Relaxed structures: In0.5Al0.3125Ga0.1875As/Al0.0625Ga0.9375As0.0625Sb0.9375 on InP(001)

Each layer is strained to the substrate's lattice, and an alloy is one quasirandom cell.

Bulk Al0.0625Ga0.9375As0.0625Sb0.9375, strained in its (001) plane (Al0.0625Ga0.9375As0.0625Sb0.9375), relaxed in r2SCAN+rVV10:
{"group": "Pm", "cell": {"a": 8.323, "b": 8.323, "c": 12.523, "beta": 90.0}, "sites": [["Al", "1b", 0.9999, 0.5, 0.0627], ["As", "1b", 0.25, 0.5, 0.4375], ["Ga", "1a", 0.0001, 0, 0.5629], ["Ga", "1a", 0.0017, 0, 0.0648], ["Ga", "1a", 0.4983, 0, 0.0645], ["Ga", "1a", 0.4999, 0, 0.563], ["Ga", "1b", 0.0113, 0.5, 0.5557], ["Ga", "1b", 0.4888, 0.5, 0.5556], ["Ga", "1b", 0.5, 0.5, 0.0623], ["Ga", "2c", 0.2504, 0.2495, 0.8119], ["Ga", "2c", 0.2504, 0.2608, 0.3197], ["Ga", "2c", 0.7496, 0.2498, 0.3125], ["Ga", "2c", 0.7497, 0.2513, 0.8102], ["Sb", "1a", 0.25, 0, 0.9376], ["Sb", "1a", 0.2503, 0, 0.4382], ["Sb", "1a", 0.7497, 0, 0.4379], ["Sb", "1a", 0.75, 0, 0.9376], ["Sb", "1b", 0.2507, 0.5, 0.9365], ["Sb", "1b", 0.7492, 0.5, 0.9365], ["Sb", "1b", 0.75, 0.5, 0.4372], ["Sb", "2c", 0.0019, 0.2525, 0.6854], ["Sb", "2c", 0.0025, 0.2511, 0.1906], ["Sb", "2c", 0.4975, 0.252, 0.1895], ["Sb", "2c", 0.4981, 0.2522, 0.6851]]}

A superlattice of the two layers (11 Al, 26 As, 27 Ga, 10 In and 22 Sb atoms), relaxed in r2SCAN:
96
Lattice="8.3226 0 0 0 8.3226 0 0 0 36.3512" pbc="T T T"
In 0.022 0.061 0.681
Al 0.018 4.088 0.651
Al 4.143 4.171 0.744
Al 4.141 8.306 0.764
As 6.261 4.218 2.03
As 2.06 4.13 2.109
As 2.169 0.016 2.234
As 6.156 8.245 2.155
Ga 2.087 6.202 3.529
Ga 6.231 6.198 3.522
Al 2.108 2.108 3.581
In 6.204 2.108 3.615
As 4.158 6.126 4.937
As 8.321 6.232 4.869
As 0.115 2.075 4.995
As 4.033 2.185 5.102
In 0.039 4.196 6.52
Al 4.127 4.203 6.499
In 0.043 8.274 6.519
In 4.124 8.27 6.5
As 6.129 4.168 7.915
As 6.24 0.001 8.034
As 2.199 4.273 8.034
As 2.09 8.212 8.155
In 2.121 2.118 9.565
In 6.198 2.124 9.561
Ga 2.122 6.202 9.566
In 6.204 6.207 9.56
As 0.107 6.122 10.974
As 8.321 2.199 11.097
As 4.054 6.236 11.102
As 4.16 2.08 11.224
Al 0.04 4.203 12.507
Al 4.129 4.196 12.518
In 0.041 8.281 12.478
Al 4.123 8.282 12.517
As 6.244 4.285 13.818
As 2.088 4.167 13.944
As 6.151 8.202 13.897
As 2.175 8.32 14.026
In 6.225 2.102 15.299
Al 2.099 2.101 15.352
Ga 2.107 6.223 15.369
Ga 6.215 6.221 15.352
As 8.32 6.235 16.712
As 0.088 2.089 16.769
As 4.076 2.096 16.813
As 4.164 6.227 16.796
Ga 0.015 4.177 18.124
Al 0.015 8.311 18.087
Ga 4.148 0.013 18.178
Ga 4.148 4.151 18.193
Sb 6.271 0.023 19.718
Sb 6.269 4.14 19.729
Sb 2.051 0.004 19.75
Sb 2.054 4.158 19.76
Ga 2.077 6.245 21.305
Ga 6.246 6.246 21.267
Ga 1.982 2.079 21.364
Ga 6.339 2.079 21.359
Sb 4.162 2.081 22.853
As 8.321 2.081 22.858
Sb 4.171 6.244 22.858
Sb 8.313 6.246 22.861
Ga 8.32 0.097 24.349
Ga 8.32 4.069 24.348
Ga 4.164 0.005 24.435
Ga 4.164 4.159 24.429
Sb 2.06 0.017 25.978
Sb 6.263 0.019 25.982
Sb 2.064 4.147 25.975
Sb 6.258 4.146 25.979
Ga 2.081 2.083 27.576
Ga 6.241 2.083 27.576
Ga 2.067 6.242 27.555
Ga 6.254 6.242 27.556
Sb 4.163 2.075 29.149
Sb 8.32 2.089 29.152
Sb 8.322 6.24 29.155
Sb 4.161 6.253 29.158
Al 8.318 0.005 30.748
Ga 4.164 4.144 30.734
Ga 8.319 4.163 30.742
Ga 4.163 0.023 30.77
Sb 2.083 4.134 32.315
Sb 6.238 4.144 32.328
Sb 2.07 0.039 32.354
Sb 6.25 0.03 32.367
Ga 2.104 6.233 33.849
Ga 6.212 6.234 33.887
Ga 2.004 2.103 33.989
Ga 6.319 2.103 33.99
As 0 2.169 35.446
Sb 0.015 6.162 35.388
Sb 4.161 2.076 35.516
Sb 4.137 6.243 35.48
